Relaxed point defects in LuSc2SbO7 (Cmcm)

Each is one defect in a periodic cell, named by the atoms that it adds and removes. Nearby atoms may have rearranged, and its site needn't be the most stable one. Unless it was free, the lattice is the bulk crystal's, which may come from another functional.

One interstitial Cl atom (ClLu6O42Sb6Sc12, charge -1), loosely relaxed in r2SCAN:
67
Lattice="3.5601 -5.0264 -7.2221 3.5601 5.0264 -7.2221 7.1202 0 7.2221" pbc="T T T"
Lu 7.023 -0.01 -10.884
O 7.073 1.364 -9.168
Sc 5.37 -2.649 -9.113
O 7.044 -1.454 -9.045
O 10.549 0.785 -8.988
Sc 5.219 2.346 -9.026
O 4.911 -1.359 -7.476
O 9.15 -1.092 -7.461
O 5.735 3.654 -7.414
Lu 6.916 -0.157 -7.319
Lu 14.202 0.003 -7.249
Sb 10.708 0.046 -7.094
Cl 8.74 1.699 -7.14
O 5.544 -3.809 -6.974
O 5.028 1.189 -6.906
Sc 5.104 -2.363 -5.496
O 7.038 -1.348 -5.455
O 3.394 -0.767 -5.451
O 3.532 3.636 -5.465
O 3.449 -3.548 -5.422
Sc 8.966 -2.371 -5.408
O 10.666 -1.099 -5.429
O 10.507 1.228 -5.42
Sc 5.464 2.661 -5.413
O 7.11 1.557 -5.121
Sc 8.846 2.615 -4.904
O 5.67 -3.7 -3.962
O 1.992 1.294 -3.905
O 8.534 -3.714 -3.815
O 4.867 1.37 -3.823
Sb 10.65 0.057 -3.726
O 12.205 1.293 -3.705
Sb 7.083 -5 -3.595
O 4.972 -1.209 -3.586
Sb 3.466 0.04 -3.647
Lu 7.089 0.016 -3.579
O 12.107 -1.257 -3.418
O 9.197 -1.243 -3.438
O 9.066 1.269 -3.43
O 5.626 3.782 -3.413
O 2.055 -1.254 -3.333
O 8.53 3.803 -3.205
Sc 5.378 -2.545 -2.155
O 10.665 -3.617 -1.861
Sc 8.746 -2.641 -1.855
O 7.088 -1.511 -1.927
O 10.783 0.72 -1.805
O 3.363 0.86 -1.848
Sc 5.159 2.4 -1.805
O 10.67 3.546 -1.758
O 6.998 1.434 -1.725
Sc 9 2.376 -1.656
O 5.017 -0.885 -0.759
O 9.106 -1.215 -0.328
O 8.56 3.782 -0.199
O 8.678 -3.73 0.024
Sb 3.515 0.042 -0.038
Lu 7.005 -0.023 -0.043
Sb 10.611 -0.019 -0.024
O 9.235 1.333 0.215
O 4.819 1.477 0.223
O 7.038 1.392 1.73
Sc 8.783 -2.522 1.806
O 7.016 -1.268 1.84
O 3.716 -0.735 1.789
Sc 8.726 2.626 1.773
Lu 7.121 0.068 3.585

One interstitial Cl atom (ClLu6O42Sb6Sc12, charge +1), loosely relaxed in r2SCAN:
67
Lattice="3.5601 -5.0264 -7.2221 3.5601 5.0264 -7.2221 7.1202 0 7.2221" pbc="T T T"
Lu 7.112 -0.099 -10.791
Sc 5.418 -2.604 -9.073
O 10.663 0.773 -9.056
O 7.077 1.423 -9.093
Sc 5.173 2.395 -9.087
O 7.127 -1.433 -8.977
O 9.406 -1.45 -7.507
O 4.843 -1.329 -7.539
O 5.605 3.8 -7.487
Lu 7.056 0.216 -7.285
Sb 10.666 -0.025 -7.242
O 9.157 1.207 -7.029
O 4.994 1.269 -6.991
O 5.76 -3.688 -6.884
Cl 6.951 -2.171 -6.093
O 3.371 -3.706 -5.438
Sc 9.272 -2.483 -5.392
O 7.834 -0.862 -5.374
O 3.436 -0.768 -5.422
O 10.76 -0.795 -5.423
O 7.057 1.553 -5.441
Sc 8.745 2.62 -5.428
Sc 5.423 2.681 -5.427
O 3.564 3.617 -5.425
Sc 4.79 -2.484 -5.242
O 8.553 -3.76 -3.891
O 9.146 1.209 -3.87
O 12.006 1.389 -3.858
O 5.588 -3.773 -3.839
O 5.022 1.261 -3.841
O 2.16 1.386 -3.833
Sb 3.517 0.035 -3.613
Sb 10.673 0.002 -3.617
Sb 7.096 5.015 -3.629
Lu 7.052 0.129 -3.55
O 4.945 -1.311 -3.424
O 2.051 -1.225 -3.371
O 12.214 -1.201 -3.377
O 5.643 3.724 -3.388
O 8.539 3.72 -3.378
O 9.439 -1.425 -3.286
O 7.092 -1.438 -1.893
O 10.681 -3.69 -1.788
Sc 5.467 -2.672 -1.844
Sc 8.776 -2.648 -1.798
O 3.53 0.792 -1.789
O 10.645 0.806 -1.82
O 7.133 1.399 -1.804
Sc 5.215 2.375 -1.792
Sc 8.999 2.37 -1.807
O 10.649 3.545 -1.838
O 4.94 -1.419 -0.277
O 8.633 3.792 -0.259
O 9.137 -1.26 -0.243
Lu 10.604 4.946 -0.057
Sb 3.589 -0.055 -0.022
Lu 7.134 -0.025 -0.028
Sb 10.624 0.005 -0.028
O 8.459 -3.681 0.213
O 5.16 1.111 0.197
O 9.226 1.327 0.215
Sc 8.852 -2.364 1.769
O 7.043 -1.396 1.789
O 3.543 -0.779 1.792
O 7.245 1.369 1.837
Sc 8.842 2.671 1.797
Lu 7.065 -0.04 3.635

One interstitial Cl atom (ClLu6O42Sb6Sc12, atomic moments summing to 0.9 μB), loosely relaxed in r2SCAN:
67
Lattice="3.5601 -5.0264 -7.2221 3.5601 5.0264 -7.2221 7.1202 0 7.2221" pbc="T T T"
Lu 7.361 0.175 -10.848
Sc 5.415 -2.667 -9.055
O 7.05 -1.445 -9.115
O 10.703 0.813 -9.016
O 7.197 1.354 -9.035
Sc 5.261 2.333 -9.037
O 6.094 3.493 -7.609
O 4.975 -1.305 -7.476
O 9.15 -1.205 -7.515
Lu 7.091 -0.044 -7.29
Sb 10.632 0.025 -7.225
O 5.614 -3.783 -7.053
O 5.035 1.255 -6.992
O 9.266 1.381 -6.998
O 4.769 4.49 -5.66
Sc 5.201 -2.356 -5.456
Sc 5.702 2.605 -5.529
O 3.531 -3.44 -5.391
Sc 8.845 -2.341 -5.408
O 7.046 -1.357 -5.435
O 3.541 -0.751 -5.42
O 10.508 -0.788 -5.43
O 7.245 1.403 -5.417
Sc 8.865 2.674 -5.416
Cl 3.381 3.029 -4.932
O 5.733 -3.696 -3.866
O 8.537 -3.665 -3.826
O 1.928 1.119 -3.836
O 12.192 1.133 -3.839
O 5.076 1.214 -3.846
O 9.311 1.393 -3.821
Sb 3.532 -0.014 -3.61
Lu 7.054 0.018 -3.595
Sb 10.631 -0.017 -3.599
O 11.778 -1.533 -3.366
O 2.112 -1.377 -3.377
O 4.96 -1.322 -3.362
O 9.074 -1.187 -3.39
O 5.774 3.746 -3.285
O 8.636 3.798 -3.277
Sc 8.763 -2.613 -1.871
O 10.602 -3.66 -1.789
O 7.113 -1.46 -1.831
O 3.537 0.8 -1.84
O 10.659 0.778 -1.79
O 7.118 1.389 -1.779
Sc 5.187 2.392 -1.815
Sc 9.024 2.376 -1.769
Sc 5.457 -2.592 -1.749
O 10.731 3.564 -1.661
O 9.215 -1.297 -0.251
O 5.169 -1.132 -0.238
O 8.499 3.716 -0.179
Lu 7.169 -0.079 -0.052
Lu 10.527 -4.899 -0.019
Sb 3.586 0.018 -0.017
Sb 10.657 0.004 0.005
O 4.834 1.47 0.206
O 8.547 -3.762 0.306
O 9.166 1.263 0.252
O 7.152 -1.407 1.842
O 3.754 -0.766 1.812
O 6.883 1.299 1.752
Sc 8.33 2.509 1.764
Sc 8.988 -2.377 1.859
Sb 3.605 0.013 3.624
Lu 7.111 -0.081 3.681
